Relaxed surfaces of Pb2PdSn3O12 (Cmmm)

Miller indices refer to the conventional cell with roughly a = 6.7 Å, b = 6.8 Å, c = 9.8 Å. A slab's termination, or an adsorbate's site, needn't be the most stable one. Unless it was free, the lattice is the bulk crystal's, which may come from another functional.

A (010) slab (48 O, 8 Pb, 4 Pd and 12 Sn atoms), relaxed in r2SCAN+rVV10:
72
Lattice="6.7441 0 0 0 9.7673 0 0 0 27.2582" pbc="T T F"
O 0 3.183 7.184
O 0 6.584 7.184
O 0 0 7.284
Sn 0 4.884 8.247
O 2.07 4.884 8.328
O 4.674 4.884 8.328
Sn 0 1.606 8.44
Sn 0 8.161 8.44
O 2.102 1.507 8.502
O 4.642 1.507 8.502
O 2.102 8.26 8.502
O 4.642 8.26 8.502
Pd 3.372 0 8.675
Pb 3.372 3.215 8.651
Pb 3.372 6.552 8.651
O 0 3.283 9.719
O 0 6.484 9.719
O 0 0 9.893
O 3.372 0 10.618
O 3.372 3.25 10.752
O 3.372 6.517 10.752
Pb 0 3.211 11.822
Pb 0 6.556 11.822
Pd 0 0 11.878
O 1.32 1.501 11.893
O 5.424 1.501 11.893
O 1.32 8.267 11.893
O 5.424 8.267 11.893
Sn 3.372 1.594 12.016
O 1.362 4.884 11.977
O 5.382 4.884 11.977
Sn 3.372 8.173 12.016
Sn 3.372 4.884 12.076
O 3.372 0 13.288
O 3.372 3.206 13.274
O 3.372 6.561 13.274
O 0 0 13.97
O 0 3.206 13.984
O 0 6.561 13.984
Sn 0 1.594 15.243
Sn 0 4.884 15.183
Sn 0 8.173 15.243
O 2.01 4.884 15.282
O 4.734 4.884 15.282
Pd 3.372 0 15.38
O 2.052 1.501 15.365
O 4.692 1.501 15.365
Pb 3.372 3.211 15.436
Pb 3.372 6.556 15.436
O 2.052 8.267 15.365
O 4.692 8.267 15.365
O 0 3.25 16.506
O 0 6.517 16.506
O 0 0 16.64
O 3.372 0 17.365
O 3.372 3.283 17.54
O 3.372 6.484 17.54
Pd 0 0 18.583
Pb 0 3.215 18.607
Pb 0 6.552 18.607
O 1.27 1.507 18.756
O 5.474 1.507 18.756
Sn 3.372 1.606 18.819
Sn 3.372 8.161 18.819
O 1.27 8.26 18.756
O 5.474 8.26 18.756
O 1.302 4.884 18.93
O 5.442 4.884 18.93
Sn 3.372 4.884 19.011
O 3.372 0 19.974
O 3.372 3.183 20.075
O 3.372 6.584 20.075

A (100) slab (48 O, 8 Pb, 4 Pd and 12 Sn atoms), relaxed in r2SCAN+rVV10:
72
Lattice="6.758 0 0 0 9.7673 0 0 0 27.239" pbc="T T F"
O 0 4.884 7.005
O 0 1.411 7.182
O 0 8.356 7.182
Pb 0 3.213 8.25
Pb 0 6.555 8.25
O 2.085 0 8.436
O 4.673 0 8.436
O 2.171 3.241 8.444
O 4.587 3.241 8.444
O 2.171 6.527 8.444
O 4.587 6.527 8.444
Pd 0 0 8.502
Sn 3.379 1.601 8.732
Sn 3.379 4.884 8.73
Sn 3.379 8.166 8.732
O 0 1.587 9.797
O 0 4.884 9.764
O 0 8.18 9.797
O 3.379 1.527 10.715
O 3.379 4.884 10.701
O 3.379 8.24 10.715
Sn 0 1.581 11.815
Sn 0 4.884 11.76
Sn 0 8.186 11.815
O 1.353 0 11.893
O 5.405 0 11.893
O 1.26 3.227 11.926
O 5.498 3.227 11.926
O 1.26 6.54 11.926
O 5.498 6.54 11.926
Pd 3.379 0 12
Pb 3.379 3.211 12.115
Pb 3.379 6.556 12.115
O 3.379 1.472 13.33
O 3.379 8.295 13.33
O 3.379 4.884 13.422
O 0 4.884 13.817
O 0 1.472 13.909
O 0 8.295 13.909
Pb 0 3.211 15.124
Pb 0 6.556 15.124
Pd 0 0 15.239
O 2.026 0 15.346
O 4.732 0 15.346
O 2.119 3.227 15.313
O 4.639 3.227 15.313
O 2.119 6.54 15.313
O 4.639 6.54 15.313
Sn 3.379 1.581 15.424
Sn 3.379 8.186 15.424
Sn 3.379 4.884 15.479
O 0 1.527 16.524
O 0 4.884 16.538
O 0 8.24 16.524
O 3.379 1.587 17.442
O 3.379 8.18 17.442
O 3.379 4.884 17.475
Sn 0 1.601 18.507
Sn 0 4.884 18.509
Sn 0 8.166 18.507
Pd 3.379 0 18.737
O 1.294 0 18.803
O 5.464 0 18.803
O 1.208 3.241 18.795
O 5.55 3.241 18.795
O 1.208 6.527 18.795
O 5.55 6.527 18.795
Pb 3.379 3.213 18.989
Pb 3.379 6.555 18.989
O 3.379 1.411 20.057
O 3.379 8.356 20.057
O 3.379 4.884 20.234

A (110) slab (36 O, 6 Pb, 3 Pd and 9 Sn atoms), relaxed in r2SCAN+rVV10 with the first 24 atoms held:
54
Lattice="4.7737 0 0 0 9.7673 0 0 0 28.2649" pbc="T T F"
O 0.926 1.5 11.479
O 0.955 4.884 11.507
O 0.926 8.267 11.479
O 3.338 0 11.984
O 3.265 3.221 12.056
O 3.265 6.546 12.056
Sn 2.382 1.572 12.938
Sn 2.382 4.884 12.938
Sn 2.382 8.195 12.938
O 1.499 3.221 13.819
O 1.499 6.546 13.819
O 1.426 0 13.892
O 3.838 1.5 14.396
O 3.809 4.884 14.368
O 3.838 8.267 14.396
Pd 4.764 0 15.325
Pb 4.764 3.204 15.325
Pb 4.764 6.563 15.325
O 0.917 1.5 16.253
O 0.945 4.884 16.281
O 0.917 8.267 16.253
O 3.328 0 16.757
O 3.256 3.221 16.83
O 3.256 6.546 16.83
O 2.885 0 7.076
O 3.148 3.215 7.141
O 3.148 6.553 7.141
Sn 2.523 4.884 8.074
Sn 2.432 1.614 8.167
Sn 2.432 8.153 8.167
O 1.377 3.261 8.918
O 1.377 6.506 8.918
O 1.312 0 9.054
O 3.83 1.503 9.624
O 3.748 4.884 9.65
O 3.83 8.264 9.624
Pd 4.766 0 10.544
Pb 0.013 3.209 10.554
Pb 0.013 6.558 10.554
Sn 2.375 1.601 17.703
Sn 2.37 4.884 17.729
Sn 2.375 8.166 17.703
O 1.344 0 18.586
O 1.431 3.232 18.566
O 1.431 6.535 18.566
O 3.722 1.551 19.225
O 3.722 8.216 19.225
O 3.683 4.884 19.272
Pd 4.771 0 19.992
Pb 0.038 3.215 20.183
Pb 0.038 6.553 20.183
O 0.798 1.42 21.018
O 0.798 8.348 21.018
O 0.714 4.884 21.276

A (021) slab (48 O, 8 Pb, 4 Pd and 12 Sn atoms), relaxed in r2SCAN+rVV10 with the first 27 atoms held:
72
Lattice="6.7441 0 0 -3.3721 10.3352 0 0 0 27.5089" pbc="T T F"
O 3.372 3.452 11.553
Pd 0 0 11.68
O 0 6.883 11.806
O 1.311 1.418 12.17
O 5.433 1.418 12.17
Sn 3.372 1.486 12.194
O 3.372 6.594 12.64
Pb 0 3.028 12.727
O 0 9.894 12.956
O -1.351 4.615 13.276
O 1.351 4.615 13.276
Sn 3.372 4.615 13.276
O 3.372 9.672 13.597
Pb 0 6.203 13.825
O 3.372 2.636 13.912
Sn 3.372 7.745 14.359
O -1.311 7.813 14.383
O 1.311 7.813 14.383
O 0 2.348 14.747
Pd 0 9.231 14.873
O 3.372 5.778 14.999
O 2.061 0.313 15.363
O 4.684 0.313 15.363
Sn 0 0.381 15.387
O 0 5.49 15.834
Pb 3.372 1.923 15.921
O 3.372 8.789 16.149
O 0 1.457 7.339
Pb 0 8.279 7.351
O -1.287 10 7.99
O 1.287 10 7.99
O 0 4.639 8.282
Sn 3.372 10.032 8.252
O 3.372 8.084 8.466
Pd 3.372 1.053 8.564
O 2.092 2.566 8.846
O 4.652 2.566 8.846
Sn 0 2.729 8.885
O 0 7.685 9.437
Pb 3.372 4.117 9.571
O 0 0.81 9.903
Sn 0 5.7 10.01
O 2.046 5.728 9.973
O 4.698 5.728 9.973
O 3.372 0.439 10.4
Pb 3.372 7.342 10.516
O 0 3.748 10.714
O -2.054 8.946 11.13
O 2.054 8.946 11.13
Sn 0 8.806 11.178
O 2.022 3.495 16.435
O 4.722 3.495 16.435
Sn 0 3.522 16.522
O 0 8.542 16.734
O 0 1.517 17.133
Pb 3.372 5.019 17.165
Sn 0 6.542 17.609
O -2.09 6.715 17.597
O 2.09 6.715 17.597
O 3.372 1.118 17.863
Pd 3.372 8.172 17.977
O 0 4.619 18.218
O -2.107 9.524 18.642
Sn 0 9.521 18.603
O 2.107 9.524 18.642
O 3.372 4.124 19.095
Pb 0 0.92 19.181
O 0 7.654 19.248
Sn 3.372 2.214 19.572
O 1.447 2.088 20.102
O 5.297 2.088 20.102
O 3.372 0.291 20.32
